Relaxed structures: amorphous Si54B35Ti11 oxide

A learned potential made each cell by melting and quenching, and DFT then relaxed it at 0 K.

A cell of the glass, with its volume free (B12O64Si19Ti4), relaxed in r2SCAN+rVV10:
99
Lattice="10.9937 0 0 0 10.9937 0 0 0 10.9937" pbc="T T T"
O 3.342 2.609 0.026
O 8.065 4.403 0.029
Si 3.012 1.072 0.395
Si 4.83 5.821 0.593
O 8.337 8.672 0.839
O 1.463 1.035 0.863
O 7.02 2.42 0.856
O 10.777 5.843 1.147
O 1.879 6.848 1.236
B 0.523 7.003 1.295
O 4.239 7.149 1.331
B 2.957 7.665 1.349
O 10.515 3.086 1.389
O 10.912 8.21 1.441
O 6.552 10.765 1.392
O 2.919 9.009 1.504
O 3.934 0.447 1.594
O 5.313 4.765 1.731
Ti 4.616 9.66 1.872
Si 6.874 1.263 1.991
Si 9.421 8.541 2.026
Si 10.493 4.539 2.067
Ti 0.885 2.089 2.245
O 7.108 5.985 2.562
O 8.319 1.251 2.711
B 6.291 4.886 2.672
B 8.436 6.051 2.815
O 9.172 4.892 2.925
O 9.495 9.888 2.887
O 5.671 1.556 3.035
O 9.003 7.28 2.955
O 2.562 2.228 3.074
O 0.818 4.203 3.054
O 5.67 8.711 3.065
O 10.898 1.055 3.319
Si 9.426 0.391 3.483
Ti 3.934 1.152 3.49
O 6.439 4.003 3.694
O 3.496 10.282 3.782
B 1.42 5.156 3.854
O 0.737 6.339 3.906
O 2.61 4.984 4.46
Si 6.095 8.367 4.601
O 2.169 8.271 4.854
O 7.61 8.93 4.89
O 9.028 0.424 5.044
O 6.185 6.827 5.138
Si 0.797 7.436 5.112
O 10.415 8.302 5.075
Si 3.322 9.401 5.164
O 4.174 1.216 5.286
Si 6.132 3.811 5.264
B 3.251 4.212 5.384
O 4.603 4.322 5.503
O 4.845 8.927 5.492
O 6.204 2.298 5.84
Si 8.922 8.419 5.76
B 4.992 1.756 6.211
O 2.534 3.4 6.217
O 7.167 4.682 6.151
Si 7.045 6.266 6.412
O 8.512 6.977 6.375
O 0.789 6.526 6.465
Si 9.383 0.134 6.575
O 2.792 10.004 6.583
O 10.945 0.508 6.821
O 9.126 9.552 6.897
O 4.458 1.912 7.467
O 8.487 0.971 7.635
Si 3.03 2.686 7.601
O 6.348 6.529 7.849
B 1.157 6.744 7.765
O 1.903 7.845 8.042
Si 2.459 9.348 8.036
O 1.815 1.799 8.176
Si 0.657 0.685 8.274
O 3.331 3.861 8.66
O 1.316 10.269 8.715
O 0.831 5.882 8.754
O 3.83 9.213 8.918
Si 8.855 1.118 9.211
O 10.483 1.098 9.327
Si 6.867 6.887 9.351
O 8.35 6.226 9.52
O 6.964 8.482 9.499
B 0.372 4.879 9.554
O 10.051 4.598 9.732
O 8.206 2.47 9.761
B 4.119 9.961 10.007
O 3.452 0.157 10.136
B 8.831 5.083 10.071
O 8.206 10.908 10.081
Si 2.868 3.924 10.197
O 1.259 4.084 10.24
O 5.914 6.262 10.496
O 3.577 5.186 10.84
B 7.785 3.062 10.919
Ti 7.198 9.673 10.867
O 5.045 9.535 10.952

A cell of the glass, with its volume free (B12O64Si19Ti4), relaxed in r2SCAN+rVV10:
99
Lattice="11.1617 0 0 0 11.1617 0 0 0 11.1617" pbc="T T T"
Si 4.521 1.681 0.37
O 5.354 3.075 0.433
Si 0.185 6.491 0.4
Si 8.941 4.944 0.506
O 5.31 8.165 0.457
Ti 5.116 6.39 0.741
O 10.582 7.793 0.962
O 9.851 1.569 1.148
O 8.302 6.303 1.115
O 9.234 9.726 1.226
O 3.441 6.148 1.261
B 5.211 9.201 1.35
O 6.234 10.1 1.437
B 10.399 9.038 1.464
O 9.372 3.872 1.631
O 0.941 5.658 1.57
O 3.918 1.461 1.854
B 9.438 2.563 2.001
Si 2.392 5.394 2.23
O 4.13 9.315 2.193
O 2.834 3.834 2.306
O 6.072 6.046 2.268
O 0.181 9.591 2.305
Ti 7.777 9.865 2.3
Si 7.579 6.61 2.529
O 7.583 8.188 2.907
Si 3.726 2.641 2.95
O 9.142 2.26 3.3
O 5.245 3.073 3.397
O 7.809 11.155 3.568
O 8.474 5.886 3.65
O 2.444 6.048 3.702
Si 3.883 9.041 3.76
O 2.322 8.696 4.041
Ti 0.543 9.078 3.98
O 10.53 7.678 4.164
O 4.939 7.891 4.204
Si 8.243 1.368 4.307
O 2.998 2.149 4.321
O 10.789 5.08 4.581
Si 9.721 6.33 4.587
B 5.75 2.79 4.651
O 4.176 10.319 4.732
O 6.963 2.21 4.831
O 0.259 10.537 5.017
B 5.135 7.03 5.248
Si 2.606 5.919 5.297
O 9.135 0.928 5.596
O 0.251 2.526 5.643
Si 3.318 2.978 5.7
O 4.959 3.065 5.747
O 2.537 4.359 5.651
O 6.399 6.741 5.673
Si 10.738 3.988 5.803
O 4.052 6.422 5.817
Ti 10.864 0.787 6.02
O 9.133 3.819 5.983
O 9.032 6.635 6.039
B 3.769 10.245 6.036
O 1.429 6.633 6.148
O 2.913 0.054 6.504
Si 7.578 6.401 6.734
O 4.192 9.252 6.859
O 2.866 2.294 7.085
B 8.399 3.855 7.128
O 0.139 4.823 7.094
B 0.573 6.12 7.111
B 3.401 1.063 7.286
O 7.514 4.882 7.329
O 10.962 0.274 7.761
O 8.631 2.865 8.035
O 7.444 7.424 7.98
O 4.453 0.862 8.129
O 0.148 6.968 8.088
O 7.382 0.555 8.317
Si 3.914 8.756 8.397
O 2.519 7.985 8.456
B 6.46 8.221 8.466
B 7.718 10.425 8.619
O 5.174 7.766 8.659
O 6.665 9.554 8.699
O 8.993 10.005 8.847
Si 7.708 1.974 9.007
Si 1.036 7.884 9.078
Si 10.501 10.583 9.064
O 6.353 2.853 9.254
O 0.334 9.323 9.3
O 3.782 9.951 9.497
Si 4.262 0.321 9.633
O 10.532 0.363 10.39
O 3.297 1.41 10.441
O 8.504 1.641 10.38
O 5.503 5.345 10.44
Si 6.241 3.907 10.485
O 1.211 7.055 10.457
O 5.458 0.541 10.746
O 7.8 4.239 10.788
O 10.267 5.466 10.895
B 9.639 1.198 11.009

A cell of the glass, with its volume free (B12O64Si19Ti4), relaxed in r2SCAN+rVV10:
99
Lattice="11.1884 0 0 0 11.1884 0 0 0 11.1884" pbc="T T T"
Si 8.479 9.156 0.117
O 9.417 10.472 0.071
Si 1.46 0.919 0.275
O 11.046 0.94 0.285
O 4.545 6.016 0.341
O 3.598 8.821 0.564
O 7.022 9.606 0.67
O 2.005 2.31 0.874
B 4.053 4.915 0.953
B 6.052 3.32 1.14
O 2.119 10.892 1.127
O 2.701 4.828 1.169
O 9.044 8.092 1.204
O 4.854 3.903 1.414
O 4.915 10.906 1.448
Si 3.48 10.128 1.496
Si 1.906 3.586 1.836
O 0.348 3.95 2.023
O 10.453 6.015 1.997
Si 6.218 10.058 1.967
O 6.731 2.667 2.123
Si 9.759 7.416 2.464
B 10.87 4.927 2.67
O 5.624 8.767 2.794
O 10.946 8.395 2.995
O 7.135 10.83 3.038
O 3.227 1.1 3.126
O 3.406 9.576 3.09
O 2.471 3.368 3.349
B 4.488 8.769 3.537
O 9.763 10.716 3.493
Si 7.138 2.783 3.681
O 8.754 7.043 3.692
B 2.714 2.146 3.885
O 7.78 4.249 3.929
Si 8.327 0.061 4.044
O 10.579 4.802 4.044
O 8.268 1.681 4.058
Si 10.84 9.609 4.055
O 1.076 10.3 4.319
Ti 2.665 11.166 4.469
O 5.846 2.592 4.638
O 4.381 8.009 4.635
Ti 8.551 5.602 4.82
O 2.327 1.705 5.129
O 10.235 8.996 5.448
Si 10.911 4.123 5.521
O 4.094 10.732 5.508
O 10.771 2.527 5.596
O 8.182 10.64 5.558
O 2.744 6.533 5.932
B 5.62 2.459 5.976
O 1.144 4.543 6.104
Si 3.98 7.544 6.117
O 7.522 5.921 6.205
O 9.649 4.807 6.287
Si 9.462 10.05 6.422
O 10.546 0.073 6.553
O 6.099 1.382 6.649
O 4.934 3.454 6.618
Si 10.649 1.614 6.934
O 5.157 6.803 6.91
Si 2.026 5.557 6.987
O 3.556 8.779 7.079
Si 3.863 10.357 7.065
O 2.489 11.052 7.57
B 6.117 0.567 7.747
O 9.28 2.062 7.679
Ti 8.281 5.315 7.847
O 7.094 8.361 7.844
O 0.725 1.846 7.913
O 3.1 4.794 7.925
O 9.148 9.533 7.887
O 5.144 10.815 7.95
Si 4.13 3.565 8.016
O 1.055 6.397 7.952
O 9.145 7.093 8.14
Si 6.023 7.23 8.216
O 3.331 2.208 8.293
Si 2.105 1.182 8.42
B 8.377 8.478 8.462
O 7.121 0.708 8.671
O 6.814 5.886 8.741
Si 8.275 1.832 8.912
O 7.463 3.3 8.903
O 9.696 5.118 9.081
B 9.988 6.448 9.063
B 1.045 6.863 9.248
O 5.117 3.767 9.291
O 5 7.749 9.366
B 6.359 3.524 9.771
O 10.988 7.064 9.777
O 2.189 7.087 9.936
O 8.338 8.474 9.89
O 1.975 0.738 9.954
O 9.093 1.433 10.234
Ti 3.807 7.421 10.645
B 9.836 0.534 10.976
O 6.631 3.323 11.081

A cell of the glass, with its volume free (B12O64Si19Ti4), relaxed in r2SCAN+rVV10:
99
Lattice="10.8772 0 0 0 10.8772 0 0 0 10.8772" pbc="T T T"
Ti 9.236 3.228 0.08
O 5.073 5.791 0.074
Si 10.083 0.632 0.233
O 0.431 10.463 0.192
O 2.399 5.632 0.434
O 8.759 10.613 0.498
O 3.961 8.983 0.602
O 6.632 9.2 0.89
B 6.027 5.328 0.958
O 7.23 5.942 1.021
O 0.735 3.647 1.222
O 0.946 8.055 1.318
O 10.166 1.771 1.443
O 8.966 4.368 1.523
Si 1.934 4.648 1.655
O 1.681 1.529 1.763
O 5.779 4.248 1.782
B 8.302 5.491 1.804
O 6.122 1.379 1.996
B 0.525 2.414 1.961
O 3.209 3.731 2.091
Ti 4.82 2.812 2.188
B 6.571 9.037 2.229
Si 3.899 9.058 2.214
Si 1.439 7.365 2.69
O 3.361 10.541 2.667
O 1.446 5.749 2.752
Si 1.987 0.443 2.869
O 8.628 6.253 2.919
O 2.958 7.934 2.902
O 5.369 8.879 2.857
B 7.068 1.445 2.976
O 7.699 8.994 3.002
O 0.727 10.368 3.091
O 0.3 2.674 3.403
O 7.844 0.44 3.48
O 7.26 2.685 3.563
B 8.317 10.047 3.591
O 6.157 6.21 3.834
O 0.425 7.872 3.855
O 4.529 2.132 3.956
Si 7.742 6.181 4.25
Si 0.093 9.408 4.241
O 2.09 1.365 4.354
O 9.429 9.801 4.353
B 0.862 2.215 4.503
O 4.145 5.63 4.896
B 5.272 6.393 4.856
Si 7.727 3.176 5.018
O 8.015 4.765 4.996
Si 3.506 1.981 5.165
O 7.917 7.33 5.39
O 9.064 2.45 5.554
O 0.935 9.778 5.553
O 3.002 3.418 5.666
O 0.509 2.413 5.778
O 5.574 7.217 5.92
O 6.518 2.859 6.06
B 10.177 2.998 6.123
Si 3.637 4.801 6.188
B 6.848 7.704 6.183
O 3.783 1.048 6.463
O 2.483 5.614 6.936
O 10.143 4.055 6.964
Si 1.202 9.473 7.103
O 4.857 4.491 7.21
O 2.337 8.272 7.25
O 7.058 8.535 7.222
Si 6.17 3.581 7.464
O 10.678 8.954 7.712
O 1.721 10.87 7.723
Si 3.191 0.627 7.954
O 7.387 4.513 7.954
Si 2.19 6.805 7.953
Ti 9.115 4.992 8.14
O 9.065 6.815 8.157
O 0.695 6.596 8.501
B 6.708 8.641 8.541
O 5.888 2.444 8.581
Si 10.328 7.673 8.643
O 4.061 10.382 8.721
O 3.118 1.903 8.944
O 5.515 8.25 9.076
O 3.354 6.697 9.151
O 7.678 9.208 9.343
O 3.508 4.074 9.613
Ti 3.865 8.842 9.67
B 3.763 2.757 9.769
O 9.653 4.492 9.754
O 1.963 8.801 9.819
O 9.836 1.696 9.926
Si 6.225 2.003 10.121
O 6.483 0.435 10.186
O 10.275 8.177 10.171
Si 3.631 5.527 10.292
O 7.433 2.889 10.692
Si 7.414 10.08 10.675
O 4.704 2.355 10.789
Si 0.712 8.877 10.836

A cell of the glass, with its volume free (B14O65Si19Ti3), relaxed in r2SCAN+rVV10:
101
Lattice="11.2512 0 0 0 11.2512 0 0 0 11.2512" pbc="T T T"
Si 5.221 2.33 0.044
O 4.961 6.642 0.019
O 4.57 10.248 0.104
Si 0.349 5.714 0.219
B 8.33 9.282 0.173
O 6.978 9.426 0.213
B 7.672 1.036 0.261
O 10.053 6.152 0.259
B 8.728 6.065 0.573
O 0.066 9.797 0.561
O 1.008 0.958 0.925
Si 5.648 9.634 1.107
B 4.534 7.116 1.222
O 9.041 9.502 1.305
B 10.38 9.57 1.535
O 7.721 0.876 1.613
O 5.204 2.531 1.656
O 1.034 5.773 1.674
O 5.059 8.27 1.745
O 8.323 5.614 1.802
O 3.572 6.418 1.916
O 5.954 10.665 2.319
Si 1.672 1.049 2.403
O 3.207 1.513 2.36
B 6.895 0.37 2.578
B 4.194 2.418 2.571
Si 2.098 6.621 2.555
O 1.813 8.216 2.622
O 10.737 9.398 2.835
O 10.137 4.422 2.923
B 8.961 5.113 2.929
O 1.689 10.833 3.087
O 0.813 2.147 3.212
Si 1.015 9.395 3.38
O 4.175 3.226 3.67
O 7.03 0.806 3.858
O 6.407 4.068 4.012
Ti 10.825 3.114 4.052
B 5.052 4.182 4.116
O 1.97 6.036 4.058
O 9.403 2.051 4.22
O 8.385 5.336 4.165
B 7.242 4.899 4.748
O 4.564 5.301 4.722
Si 8.173 1.255 4.898
O 0.933 9.135 4.97
Ti 3.071 5.905 5.481
O 8.742 11.186 5.614
O 0.331 3.39 5.697
O 7.526 2.268 5.988
O 6.96 5.26 6.033
O 1.261 0.259 6.104
B 2.529 0.756 6.313
O 3.399 7.524 6.292
Si 0.783 9.976 6.344
O 3.644 11.193 6.326
O 2.638 2.095 6.501
O 2.486 4.628 6.574
Si 1.573 3.307 6.758
B 6.503 2.084 6.879
O 10.544 9.888 6.931
O 6.015 0.84 7.104
Si 9.089 10.573 7.059
O 5.595 9.547 7.326
O 1.811 9.386 7.434
Si 4.867 10.997 7.38
O 6.022 3.184 7.521
Si 6.721 4.663 7.513
O 7.989 9.484 7.481
Si 2.553 7.984 7.58
O 1.453 6.783 7.939
B 6.751 9.062 7.897
O 9.127 0.518 8.159
O 8.196 4.521 8.187
O 1.038 3.172 8.29
B 9.191 5.429 8.405
O 5.758 5.596 8.413
O 8.939 6.772 8.498
O 10.465 5.005 8.582
O 4.243 11.117 8.849
O 6.716 8.133 8.907
O 3.253 7.849 9.078
Si 11.147 3.726 9.291
Si 2.176 6.615 9.407
Si 9.745 1.017 9.56
O 10.022 2.603 9.562
O 3.045 5.268 9.635
Si 8.072 7.543 9.613
O 11.147 0.272 9.824
Ti 4.821 5.388 9.971
O 8.904 8.782 10.282
Si 3.741 11.185 10.36
O 2.222 10.666 10.453
O 5.263 3.791 10.624
O 1.146 6.843 10.609
O 0.471 4.267 10.725
O 8.768 0.663 10.797
O 3.93 1.489 10.808
O 6.581 1.546 10.87
O 7.805 6.503 10.884
Si 0.791 11.037 11.069

A cell of the glass, with its volume free (B12O64Si19Ti4), relaxed in r2SCAN+rVV10:
99
Lattice="11.1548 0 0 0 11.1548 0 0 0 11.1548" pbc="T T T"
O 9.881 5.979 -0.001
Ti 0.793 1.741 0.196
O 3.989 4.1 0.211
B 8.982 1.441 0.458
O 2.225 0.705 0.633
O 7.944 2.301 0.757
O 10.247 1.6 0.919
O 0.124 7.912 1.042
O 4.416 0.023 1.144
Si 5.786 10.378 1.124
B 7.364 3.442 1.215
O 7.998 4.665 1.266
Si 9.486 5.271 1.394
B 3.25 0.584 1.504
O 5.223 6.031 1.518
O 6.053 3.429 1.616
Si 4.795 4.477 1.56
Ti 6.458 7.295 1.674
O 5.576 8.858 1.652
O 10.536 4.115 1.763
O 6.93 11.027 2.075
O 8.737 9.103 2.421
O 1.148 2.363 2.455
Ti 10.247 8.061 2.538
O 9.594 6.391 2.575
O 3.124 1.039 2.807
O 3.891 4.342 2.895
Si 0.015 3.419 3.059
Si 7.938 10.339 3.134
B 2.111 1.787 3.286
O 7.121 6.942 3.381
O 9.069 0.265 3.555
O 10.043 2.679 3.937
O 0.77 4.545 3.913
O 0.101 8.436 3.997
O 7.382 2.082 4.279
O 7.382 4.412 4.267
Si 8.926 1.62 4.422
B 6.677 3.239 4.422
O 7.059 9.876 4.41
Si 4.363 4.517 4.456
O 1.98 2.013 4.615
Si 6.907 5.943 4.627
O 5.328 3.212 4.678
O 5.281 5.808 4.834
O 2.734 8.703 4.827
Si 1.202 8.128 5.139
O 3.02 4.634 5.326
Si 1.44 4.987 5.313
O 1.213 6.567 5.477
O 9.156 1.287 5.979
O 7.739 6.34 5.959
Si 6.818 9.847 5.996
Si 2.085 1.384 6.099
O 2.856 11.121 6.096
Si 2.697 9.532 6.267
O 5.781 8.681 6.408
O 6.191 0.094 6.534
O 0.708 4.24 6.528
O 1.121 9.058 6.517
O 0.58 1.2 6.602
O 8.259 9.558 6.657
O 2.883 2.426 7.023
O 9.583 5.358 7.138
B 8.362 5.978 7.138
Si 10.241 1.43 7.155
O 5.651 2.647 7.354
O 3.666 8.951 7.418
B 4.952 8.485 7.493
Si 10.723 4.343 7.673
Si 5.972 1.081 7.782
O 10.06 2.874 7.846
B 8.752 9.311 7.894
Si 4.128 2.496 8.026
O 9.885 8.565 7.983
O 9.974 0.21 8.192
O 7.758 6.258 8.336
O 4.497 0.964 8.544
O 5.39 7.857 8.623
O 7.165 0.925 8.844
O 0.299 4.744 9.047
B 10.777 8.666 9.005
O 3.81 3.647 9.086
O 8.056 9.598 9.054
B 10.883 11.118 9.208
Ti 6.466 6.688 9.511
O 0.147 7.53 9.52
O 11.153 9.844 9.591
O 0.392 1.004 9.75
O 5.461 5.199 9.83
Si 7.576 10.899 9.88
B 4.437 4.336 10.092
B 0.964 4.581 10.236
O 8.749 0.343 10.818
O 1.252 3.367 10.758
O 6.325 10.407 10.757
O 1.285 5.712 10.973
Si 0.113 6.842 10.957
O 7.143 7.242 11.118
